Relaxed structures: Fm-3m Ag(100) on Pnma SrZrO3(010)

4 cells of Ag(100) on 1 of SrZrO3(010), with [01-1] along [001]; the film is strained by +0.9% and +0.1% in the plane and −0.8% along its normal. The learned potential PET-MAD placed the film on the substrate, for up to three pairs of terminations. DFT then relaxed up to 6 Å on each side of the interface, with the rest of the substrate held and the rest of the film rigid, and the same atoms of each slab alone.

The interface (Ag24O30Sr10Zr10), relaxed in r2SCAN+rVV10:
74
Lattice="5.782 0 0 0 5.8258 0 0 0 44.8" pbc="T T F"
O 3.272 2.736 6.923
O 5.402 5.648 6.922
Sr 3.007 0.238 7.067
Sr 5.671 3.154 7.072
O 1.163 1.737 8.67
O 1.73 4.651 8.668
Zr 0.014 0.02 8.923
Zr 2.879 2.931 8.924
O 4.058 1.171 9.224
O 4.616 4.085 9.225
O 0.414 0.118 11.02
Sr 5.761 2.729 11.034
O 2.478 3.032 11.02
Sr 2.914 5.641 11.033
O 4.118 1.238 12.745
O 4.555 4.151 12.745
Zr 0 0 13.058
Zr 2.891 2.913 13.058
O 1.227 1.675 13.371
O 1.664 4.588 13.371
Sr 2.855 0.178 15.109
O 3.312 2.806 15.109
Sr 0.036 3.091 15.109
O 5.361 5.718 15.109
O 1.227 1.675 16.847
O 1.664 4.588 16.847
Zr 0 0 17.16
Zr 2.891 2.913 17.16
O 4.118 1.238 17.472
O 4.555 4.151 17.472
O 0.42 0.107 19.21
Sr 5.746 2.735 19.21
O 2.47 3.02 19.21
Sr 2.927 5.648 19.21
O 4.13 1.25 20.939
O 4.543 4.163 20.939
Zr 2.881 2.9 21.247
Zr 0.009 5.813 21.247
O 1.229 1.673 21.564
O 1.661 4.586 21.565
O 3.297 2.849 23.304
O 5.376 5.762 23.304
Sr 2.868 0.113 23.366
Sr 0.022 3.026 23.365
O 1.38 1.524 24.945
O 1.51 4.436 24.946
Zr 5.777 0.025 25.283
Zr 2.894 2.938 25.283
O 4.245 1.37 25.497
O 4.426 4.283 25.497
Ag 4.325 1.443 27.846
Ag 4.347 4.356 27.846
Ag 1.437 1.463 27.87
Ag 1.453 4.376 27.869
Ag 2.9 2.911 29.84
Ag 5.773 5.824 29.84
Ag 5.772 2.908 29.867
Ag 2.901 5.821 29.867
Ag 1.446 1.453 31.879
Ag 4.336 1.453 31.893
Ag 1.445 4.366 31.879
Ag 4.337 4.366 31.894
Ag 0 2.909 33.913
Ag 2.891 2.909 33.913
Ag 0 5.822 33.913
Ag 2.891 5.822 33.913
Ag 1.442 1.451 35.946
Ag 4.333 1.451 35.946
Ag 1.442 4.364 35.946
Ag 4.333 4.364 35.946
Ag 2.887 2.909 37.938
Ag 5.778 2.909 37.938
Ag 2.887 5.822 37.938
Ag 5.778 5.822 37.938

The strained slab of Fm-3m Ag(100) alone (Ag24), relaxed in r2SCAN+rVV10:
24
Lattice="5.782 0 0 0 5.8258 0 0 0 24" pbc="T T F"
Ag 1.444 1.452 6.963
Ag 4.335 1.452 6.963
Ag 1.444 4.365 6.963
Ag 4.335 4.365 6.963
Ag 2.89 2.907 8.955
Ag 5.781 2.907 8.955
Ag 2.89 5.82 8.955
Ag 5.781 5.82 8.955
Ag 1.446 1.45 10.988
Ag 4.337 1.45 10.988
Ag 1.446 4.363 10.988
Ag 4.337 4.363 10.988
Ag 0.002 2.906 13.012
Ag 2.893 2.906 13.012
Ag 0.002 5.819 13.012
Ag 2.893 5.819 13.012
Ag 1.444 1.448 15.045
Ag 4.335 1.448 15.045
Ag 1.444 4.361 15.045
Ag 4.335 4.361 15.045
Ag 2.889 2.906 17.037
Ag 5.78 2.906 17.037
Ag 2.889 5.819 17.037
Ag 5.78 5.819 17.037

The interface (Ag24O30Sr10Zr10), relaxed in r2SCAN+rVV10:
74
Lattice="5.782 0 0 0 5.8258 0 0 0 44.8" pbc="T T F"
O 4.189 1.306 6.7
O 4.484 4.22 6.695
Zr 5.714 0.023 6.972
Zr 2.957 2.938 6.972
O 1.35 1.535 7.195
O 1.542 4.449 7.197
Sr 2.829 0.134 8.816
Sr 0.061 3.045 8.814
O 3.302 2.832 8.926
O 5.373 5.742 8.926
O 1.225 1.672 10.652
O 1.665 4.585 10.654
Zr 2.884 2.901 10.984
Zr 0.005 5.813 10.985
O 4.118 1.238 11.283
O 4.555 4.151 11.283
O 0.42 0.107 13.021
Sr 5.746 2.735 13.021
O 2.47 3.02 13.021
Sr 2.927 5.648 13.021
O 4.118 1.238 14.759
O 4.555 4.151 14.759
Zr 0 0 15.072
Zr 2.891 2.913 15.072
O 1.227 1.675 15.385
O 1.664 4.588 15.385
Sr 2.855 0.178 17.122
O 3.312 2.806 17.122
Sr 0.036 3.091 17.122
O 5.361 5.718 17.122
O 1.227 1.675 18.86
O 1.664 4.588 18.86
Zr 0 0 19.173
Zr 2.891 2.913 19.173
O 4.118 1.238 19.486
O 4.555 4.151 19.486
O 0.408 0.108 21.221
Sr 5.758 2.736 21.205
O 2.483 3.022 21.221
Sr 2.915 5.647 21.205
O 4.08 1.202 23.009
O 4.591 4.117 23.009
Zr 0.014 0.019 23.299
Zr 2.877 2.932 23.299
O 1.178 1.727 23.534
O 1.71 4.639 23.535
Sr 2.974 0.211 25.156
Sr 5.7 3.126 25.156
O 3.234 2.771 25.325
O 5.438 5.685 25.325
Ag 2.925 2.794 27.746
Ag 5.75 5.716 27.744
Ag 0.049 2.775 28.173
Ag 2.846 5.679 28.173
Ag 1.449 1.319 30.024
Ag 4.336 1.321 29.997
Ag 1.446 4.233 30.029
Ag 4.341 4.234 30.001
Ag 2.896 2.777 32.032
Ag 5.781 2.776 32.046
Ag 0 5.691 32.033
Ag 2.897 5.691 32.046
Ag 1.449 1.321 34.063
Ag 4.34 1.321 34.063
Ag 1.449 4.234 34.063
Ag 4.34 4.234 34.063
Ag 0 2.775 36.096
Ag 2.891 2.775 36.096
Ag 0 5.688 36.096
Ag 2.891 5.688 36.096
Ag 1.445 1.321 38.088
Ag 4.336 1.321 38.088
Ag 1.445 4.234 38.088
Ag 4.336 4.234 38.088
